Relaxed point defects in KSr3Ba12Ir8Ta8O48 (F-43m)

Each is one defect in a periodic cell, named by the atoms that it adds and removes. Nearby atoms may have rearranged, and its site needn't be the most stable one. Unless it was free, the lattice is the bulk crystal's, which may come from another functional.

One O vacancy (Ba12Ir8KO47Sr3Ta8, net moment 0.9 μB), relaxed in r2SCAN:
79
Lattice="-8.0763 0 8.0763 0 -8.0763 8.0763 16.1525 16.1525 -16.1525" pbc="T T T"
K 16.128 16.128 -16.126
Ir 14.136 14.136 -14.122
Sr 12.106 12.106 -12.082
Ir 14.138 10.098 -10.088
Ir 10.098 14.138 -10.088
O 10.068 10.068 -8.216
Sr 8.122 8.122 -8.084
Ba 12.108 8.11 -8.068
Ba 8.11 12.108 -8.068
Ba 12.08 12.08 -8.045
O 8.118 6.099 -6.066
O 6.099 8.118 -6.066
Ir 6.061 6.061 -6.042
Ta 10.1 6.067 -6.033
O 12.083 6.057 -6.036
O 10.089 8.078 -5.952
Ta 6.067 10.1 -6.033
O 8.078 10.089 -5.952
O 6.057 12.083 -6.036
Ir 10.104 10.104 -5.769
O 10.122 6.015 -4.057
O 6.015 10.122 -4.057
Ba 8.065 4.04 -4.021
Sr 4.099 4.099 -4.015
O 6.033 6.033 -3.99
Ba 8.046 8.046 -3.993
Ba 4.04 8.065 -4.021
O 10.119 4.013 -2.054
O 4.013 10.119 -2.054
Ir 6.052 2.021 -2.017
O 6.031 4.072 -2.031
O 4.072 6.031 -2.031
O 8.038 6.035 -2.022
Ir 2.021 6.052 -2.017
Ta 6.072 6.072 -1.984
O 6.035 8.038 -2.022
Ta 2.011 2.011 -1.899
O 2.038 2.038 -0.038
Ba 4.069 4.069 0.005
O 6.036 6.036 -0.022
O 6.116 1.998 0.058
O 1.998 6.116 0.058
Ta 2.01 -2.008 2.036
O 2.047 -0.043 2.041
Ta -2.008 2.01 2.036
O -0.043 2.047 2.041
Ir 2.022 2.022 2.026
O 4.085 2.037 2.027
O 2.037 4.085 2.027
O 4.011 -2.059 2.059
O -2.059 4.011 2.059
O 2.045 -2.016 4.023
Ba 0.003 0.003 4.029
O -2.016 2.045 4.023
O 2.045 2.045 4.033
Ba -0.016 -4.001 4.064
O -2.037 -2.037 4.09
Ba -4.001 -0.016 4.064
O 2.051 -4.101 5.966
Ta 2.018 2.018 6.046
O -4.101 2.051 5.966
O -2.036 -4 6.06
O -4 -2.036 6.06
Ta -2.017 -2.017 6.08
O -0.037 -1.999 6.094
O -1.999 -0.037 6.094
O 2.001 0.025 6.051
O 0.025 2.001 6.051
O -2.065 -6.028 8.139
Ba -0.032 -4.022 8.106
O -6.028 -2.065 8.139
O -2.001 -2.001 8.057
Ba -4.022 -0.032 8.106
O -2.052 -8.033 10.125
O -8.033 -2.052 10.125
O -4.036 -6.032 10.241
O -6.032 -4.036 10.241
O -6.034 -8.007 14.065
O -8.007 -6.034 14.065
